Relaxed surfaces of OsTi2Ru5Al4 (P-3m1)

Miller indices refer to the conventional cell with roughly a = 4.3 Å, c = 10.4 Å. A slab's termination, or an adsorbate's site, needn't be the most stable one. Unless it was free, the lattice is the bulk crystal's, which may come from another functional.

A (11-20) slab (16 Al, 4 Os, 20 Ru and 8 Ti atoms), relaxed in RPBE:
48
Lattice="7.4854 0 0 0 10.5429 0 0 0 21.1825" pbc="T T F"
Os 0 0 7.395
Ti 2.486 0.988 7.377
Ru 4.998 1.698 7.368
Al 0.02 2.66 7.356
Ru 2.487 3.537 7.406
Al 4.997 4.374 7.436
Ru 0 5.271 7.409
Al 2.489 6.169 7.436
Ru 4.999 7.006 7.406
Al 7.466 7.883 7.356
Ru 2.487 8.845 7.368
Ti 5 9.554 7.377
Os 3.743 0 9.483
Ti 6.247 0.951 9.485
Ru 1.274 1.76 9.52
Al 3.76 2.66 9.495
Al 1.249 4.397 9.513
Al 6.236 6.146 9.513
Al 3.726 7.882 9.495
Ru 6.211 8.783 9.52
Ti 1.239 9.591 9.485
Ru 6.259 3.521 9.553
Ru 3.743 5.271 9.556
Ru 1.226 7.022 9.553
Ru 2.517 3.521 11.63
Ru 0 5.271 11.627
Ru 4.969 7.022 11.63
Os 0 0 11.699
Ti 2.504 0.951 11.697
Ru 5.017 1.76 11.662
Al 0.017 2.66 11.687
Al 4.992 4.397 11.67
Al 2.494 6.146 11.67
Al 7.468 7.882 11.687
Ru 2.468 8.783 11.662
Ti 4.981 9.591 11.697
Al 1.254 4.374 13.747
Al 6.231 6.169 13.747
Os 3.743 0 13.787
Ti 6.229 0.988 13.805
Ru 1.255 1.698 13.814
Al 3.762 2.66 13.827
Ru 6.23 3.537 13.776
Ru 3.743 5.271 13.773
Ru 1.256 7.006 13.776
Al 3.723 7.883 13.827
Ru 6.23 8.845 13.814
Ti 1.257 9.554 13.805

A (11-20) slab with N added as an adsorbate (16 Al, 1 N, 4 Os, 20 Ru and 8 Ti atoms), relaxed in RPBE with the first 24 atoms held:
49
Lattice="7.4854 0 0 0 10.5429 0 0 0 21.1825" pbc="T T F"
Os 0 0 6.145
Ti 2.486 0.988 6.127
Ru 4.998 1.698 6.118
Al 0.02 2.66 6.106
Al 7.466 7.883 6.106
Ru 2.487 8.845 6.118
Ti 5 9.554 6.127
Ru 2.487 3.537 6.156
Al 4.997 4.374 6.186
Ru 0 5.271 6.159
Al 2.489 6.169 6.186
Ru 4.999 7.006 6.156
Os 3.743 0 8.233
Ti 6.247 0.951 8.235
Al 3.76 2.66 8.245
Al 3.726 7.882 8.245
Ti 1.239 9.591 8.235
Ru 1.274 1.76 8.27
Ru 6.259 3.521 8.303
Al 1.249 4.397 8.263
Ru 3.743 5.271 8.306
Al 6.236 6.146 8.263
Ru 1.226 7.022 8.303
Ru 6.211 8.783 8.27
Ti 2.5 0.939 10.428
Ru 5.013 1.734 10.442
Al 0.01 2.669 10.419
Ru 2.513 3.506 10.397
Al 4.999 4.397 10.42
Ru 0 5.278 10.366
Al 2.496 6.142 10.408
Ru 4.969 7.016 10.369
Al 7.47 7.886 10.441
Ru 2.467 8.802 10.424
Ti 5.008 9.567 10.408
Os 0.006 0.009 10.476
Al 3.834 2.766 12.529
Ru 6.302 3.544 12.529
Al 1.296 4.376 12.51
Ru 3.764 5.321 12.523
Al 6.236 6.174 12.506
Ru 1.239 6.969 12.516
Al 3.694 7.895 12.534
Os 3.707 0.04 12.627
Ti 6.217 1.009 12.559
Ru 1.302 1.735 12.643
Ru 6.149 8.849 12.56
Ti 1.14 9.435 12.651
N 2.15 0.347 13.662

A (11-20) slab with N added as an adsorbate (16 Al, 1 N, 4 Os, 20 Ru and 8 Ti atoms), relaxed in RPBE with the first 24 atoms held:
49
Lattice="7.4854 0 0 0 10.5429 0 0 0 21.1825" pbc="T T F"
Os 0 0 6.145
Ti 2.486 0.988 6.127
Ru 4.998 1.698 6.118
Al 0.02 2.66 6.106
Al 7.466 7.883 6.106
Ru 2.487 8.845 6.118
Ti 5 9.554 6.127
Ru 2.487 3.537 6.156
Al 4.997 4.374 6.186
Ru 0 5.271 6.159
Al 2.489 6.169 6.186
Ru 4.999 7.006 6.156
Os 3.743 0 8.233
Ti 6.247 0.951 8.235
Al 3.76 2.66 8.245
Al 3.726 7.882 8.245
Ti 1.239 9.591 8.235
Ru 1.274 1.76 8.27
Ru 6.259 3.521 8.303
Al 1.249 4.397 8.263
Ru 3.743 5.271 8.306
Al 6.236 6.146 8.263
Ru 1.226 7.022 8.303
Ru 6.211 8.783 8.27
Os 0 0 10.438
Ti 2.483 0.92 10.446
Ru 4.995 1.785 10.395
Ru 2.495 3.509 10.385
Al 4.972 4.413 10.391
Ru 0 5.271 10.386
Al 2.514 6.129 10.391
Ru 4.99 7.034 10.385
Ru 2.49 8.758 10.395
Ti 5.002 9.622 10.446
Al 7.482 2.652 10.455
Al 0.003 7.891 10.455
Os 3.743 0 12.526
Ru 1.183 1.604 12.549
Ru 6.138 3.644 12.519
Al 1.222 4.264 12.5
Ru 3.743 5.271 12.521
Al 6.263 6.279 12.5
Ru 1.347 6.898 12.519
Ru 6.302 8.939 12.549
Al 3.639 2.66 12.572
Al 3.846 7.882 12.572
Ti 6.036 1.149 12.696
Ti 1.449 9.394 12.696
N 0 0 13.304

A (01-14) slab (16 Al, 4 Os, 20 Ru and 8 Ti atoms), relaxed in RPBE:
48
Lattice="4.3217 0 0 0 18.3105 0 0 0 21.2899" pbc="T T F"
Ti 2.161 1.547 7.372
Ru 0 3.087 7.44
Al 2.161 4.637 7.405
Ru 0 6.156 7.449
Ru 0 15.2 7.433
Os 0 18.305 7.437
Al 2.161 7.701 7.512
Ru 0 9.202 7.515
Al 2.161 10.71 7.493
Ru 0 12.246 7.456
Al 2.161 13.684 7.463
Ti 2.161 16.706 7.462
Os 2.161 3.029 9.546
Ti 0 4.638 9.482
Al 0 16.738 9.542
Ru 2.161 18.293 9.517
Ti 0 1.482 9.565
Ru 2.161 6.116 9.613
Al 0 7.675 9.573
Al 0 10.733 9.577
Ru 2.161 12.227 9.632
Al 0 13.726 9.572
Ru 2.161 15.274 9.565
Ru 2.161 9.197 9.657
Ru 0 18.294 11.633
Al 2.161 1.505 11.717
Ru 0 3.064 11.676
Os 0 6.152 11.744
Ti 2.161 7.698 11.725
Al 2.161 10.753 11.748
Ru 0 12.217 11.725
Al 2.161 13.765 11.718
Ru 0 15.264 11.658
Al 2.161 16.758 11.713
Ti 2.161 4.542 11.808
Ru 0 9.198 11.773
Al 0 1.479 13.778
Ru 2.161 3.024 13.841
Ti 0 10.784 13.827
Al 0 13.806 13.827
Ru 2.161 15.245 13.834
Al 0 16.78 13.796
Ru 2.161 18.289 13.775
Al 0 4.543 13.885
Ru 2.161 6.093 13.85
Ti 0 7.633 13.918
Os 2.161 9.186 13.853
Ru 2.161 12.291 13.857

A (01-14) slab with N added as an adsorbate (32 Al, 1 N, 8 Os, 40 Ru and 16 Ti atoms), relaxed in RPBE with the first 48 atoms held:
97
Lattice="8.6434 0 0 0 18.3105 0 0 0 21.2899" pbc="T T F"
Ti 2.161 1.547 6.122
Ti 6.483 1.547 6.122
Ru 0 3.087 6.19
Ru 4.322 3.087 6.19
Al 2.161 4.637 6.155
Al 6.483 4.637 6.155
Ru 0 6.156 6.199
Ru 4.322 6.156 6.199
Al 2.161 10.71 6.243
Al 6.483 10.71 6.243
Ru 0 12.246 6.206
Ru 4.322 12.246 6.206
Al 2.161 13.684 6.213
Al 6.483 13.684 6.213
Ru 0 15.2 6.183
Ru 4.322 15.2 6.183
Ti 2.161 16.706 6.212
Ti 6.483 16.706 6.212
Os 0 18.305 6.187
Os 4.322 18.305 6.187
Al 2.161 7.701 6.262
Al 6.483 7.701 6.262
Ru 0 9.202 6.265
Ru 4.322 9.202 6.265
Ti 0 4.638 8.232
Ti 4.322 4.638 8.232
Ti 0 1.482 8.315
Ti 4.322 1.482 8.315
Os 2.161 3.029 8.296
Os 6.483 3.029 8.296
Al 0 7.675 8.323
Al 4.322 7.675 8.323
Al 0 10.733 8.327
Al 4.322 10.733 8.327
Al 0 13.726 8.322
Al 4.322 13.726 8.322
Ru 2.161 15.274 8.315
Ru 6.483 15.274 8.315
Al 0 16.738 8.292
Al 4.322 16.738 8.292
Ru 2.161 18.293 8.267
Ru 6.483 18.293 8.267
Ru 2.161 6.116 8.363
Ru 6.483 6.116 8.363
Ru 2.161 9.197 8.407
Ru 6.483 9.197 8.407
Ru 2.161 12.227 8.382
Ru 6.483 12.227 8.382
Ru 0 3.052 10.425
Ru 4.322 3.053 10.419
Ru 0 15.276 10.408
Ru 4.322 15.272 10.405
Ru 0 18.291 10.383
Ru 4.322 18.294 10.381
Al 2.16 1.501 10.46
Al 6.484 1.501 10.46
Os 0 6.111 10.48
Os 4.322 6.154 10.504
Ti 2.142 7.704 10.488
Ti 6.501 7.704 10.488
Ru 0 9.207 10.509
Al 2.158 10.748 10.516
Al 6.485 10.748 10.516
Ru 0 12.247 10.455
Ru 4.322 12.215 10.483
Al 2.164 13.774 10.459
Al 6.479 13.774 10.459
Al 2.161 16.766 10.453
Al 6.482 16.766 10.453
Ti 2.168 4.537 10.551
Ti 6.475 4.537 10.551
Ru 4.322 9.185 10.577
Al 0 1.472 12.533
Al 4.322 1.468 12.528
Al 4.322 16.798 12.548
Ru 2.161 18.291 12.523
Ru 6.482 18.291 12.523
Ru 2.169 2.996 12.59
Ru 6.474 2.996 12.59
Al 0 4.478 12.649
Al 4.322 4.494 12.637
Ru 2.189 6.018 12.605
Ru 6.455 6.018 12.605
Os 2.061 9.173 12.601
Os 6.583 9.173 12.601
Ti 4.322 10.741 12.589
Ru 2.169 12.37 12.598
Ru 6.475 12.37 12.598
Al 4.322 13.829 12.57
Al 0 13.866 12.596
Ru 2.17 15.277 12.575
Ru 6.473 15.277 12.575
Al 0 16.793 12.556
Ti 4.322 7.674 12.679
Ti 0 11.046 12.688
Ti 0 7.325 12.789
N 0 9.19 13.304

A (01-14) slab with N added as an adsorbate (32 Al, 1 N, 8 Os, 40 Ru and 16 Ti atoms), relaxed in RPBE with the first 48 atoms held:
97
Lattice="8.6434 0 0 0 18.3105 0 0 0 21.2899" pbc="T T F"
Ti 2.161 1.547 6.122
Ti 6.483 1.547 6.122
Ru 0 3.087 6.19
Ru 4.322 3.087 6.19
Al 2.161 4.637 6.155
Al 6.483 4.637 6.155
Ru 0 6.156 6.199
Ru 4.322 6.156 6.199
Al 2.161 10.71 6.243
Al 6.483 10.71 6.243
Ru 0 12.246 6.206
Ru 4.322 12.246 6.206
Al 2.161 13.684 6.213
Al 6.483 13.684 6.213
Ru 0 15.2 6.183
Ru 4.322 15.2 6.183
Ti 2.161 16.706 6.212
Ti 6.483 16.706 6.212
Os 0 18.305 6.187
Os 4.322 18.305 6.187
Al 2.161 7.701 6.262
Al 6.483 7.701 6.262
Ru 0 9.202 6.265
Ru 4.322 9.202 6.265
Ti 0 4.638 8.232
Ti 4.322 4.638 8.232
Ti 0 1.482 8.315
Ti 4.322 1.482 8.315
Os 2.161 3.029 8.296
Os 6.483 3.029 8.296
Al 0 7.675 8.323
Al 4.322 7.675 8.323
Al 0 10.733 8.327
Al 4.322 10.733 8.327
Al 0 13.726 8.322
Al 4.322 13.726 8.322
Ru 2.161 15.274 8.315
Ru 6.483 15.274 8.315
Al 0 16.738 8.292
Al 4.322 16.738 8.292
Ru 2.161 18.293 8.267
Ru 6.483 18.293 8.267
Ru 2.161 6.116 8.363
Ru 6.483 6.116 8.363
Ru 2.161 9.197 8.407
Ru 6.483 9.197 8.407
Ru 2.161 12.227 8.382
Ru 6.483 12.227 8.382
Ru 4.323 3.064 10.429
Ru 8.642 3.065 10.429
Ti 2.161 7.65 10.417
Al 2.161 13.79 10.439
Ru 4.327 15.27 10.401
Ru 8.637 15.269 10.401
Ru 0 18.295 10.382
Ru 4.321 18.296 10.383
Al 2.16 1.506 10.466
Al 6.483 1.503 10.467
Os 4.327 6.144 10.493
Os 8.638 6.144 10.493
Ti 6.482 7.702 10.466
Al 2.16 10.747 10.473
Al 6.482 10.745 10.507
Ru 0.013 12.21 10.505
Ru 4.308 12.21 10.505
Al 6.482 13.76 10.458
Al 2.161 16.759 10.466
Al 6.482 16.762 10.457
Ti 2.161 4.527 10.565
Ti 6.482 4.54 10.559
Ru 0.02 9.19 10.556
Ru 4.301 9.191 10.555
Al 4.325 1.477 12.528
Al 8.639 1.477 12.527
Al 0.007 16.778 12.545
Al 4.313 16.778 12.545
Ru 2.16 18.294 12.52
Ru 6.482 18.282 12.524
Ru 2.161 3.026 12.59
Ru 6.482 3.022 12.591
Al 0.007 4.548 12.638
Al 4.314 4.548 12.638
Ru 2.16 6.144 12.605
Ru 6.482 6.092 12.595
Os 2.16 9.228 12.643
Os 6.481 9.184 12.615
Ti 4.409 10.794 12.648
Ti 8.554 10.794 12.646
Ru 2.16 12.316 12.648
Ru 6.482 12.319 12.62
Al 0.003 13.817 12.569
Al 4.317 13.817 12.568
Ru 2.16 15.232 12.582
Ru 6.482 15.243 12.572
Ti 4.321 7.623 12.659
Ti 8.642 7.623 12.66
N 2.17 10.731 13.735
